Relaxed crystal structures

Ca4Bi2O9 (P-3c1), relaxed in r2SCAN:
{"group": "P-3c1", "cell": {"a": 5.753, "c": 15.122}, "sites": [["Ca", "4d", "1/3", "2/3", 0.0227], ["Ca", "4d", "1/3", "2/3", 0.3075], ["Bi", "4c", 0, 0, 0.1451], ["O", "6f", 0.2689, 0, 0.25], ["O", "12g", 0.0387, 0.3432, 0.9125]]}

Li2Ti4O9 (P-3c1), relaxed in r2SCAN:
{"group": "P-3c1", "cell": {"a": 5.02, "c": 13.814}, "sites": [["Li", "4c", 0, 0, 0.1449], ["Ti", "4d", "1/3", "2/3", 0.0254], ["Ti", "4d", "1/3", "2/3", 0.3122], ["O", "6f", 0.3403, 0, 0.25], ["O", "12g", 0.0251, 0.3834, 0.9185]]}
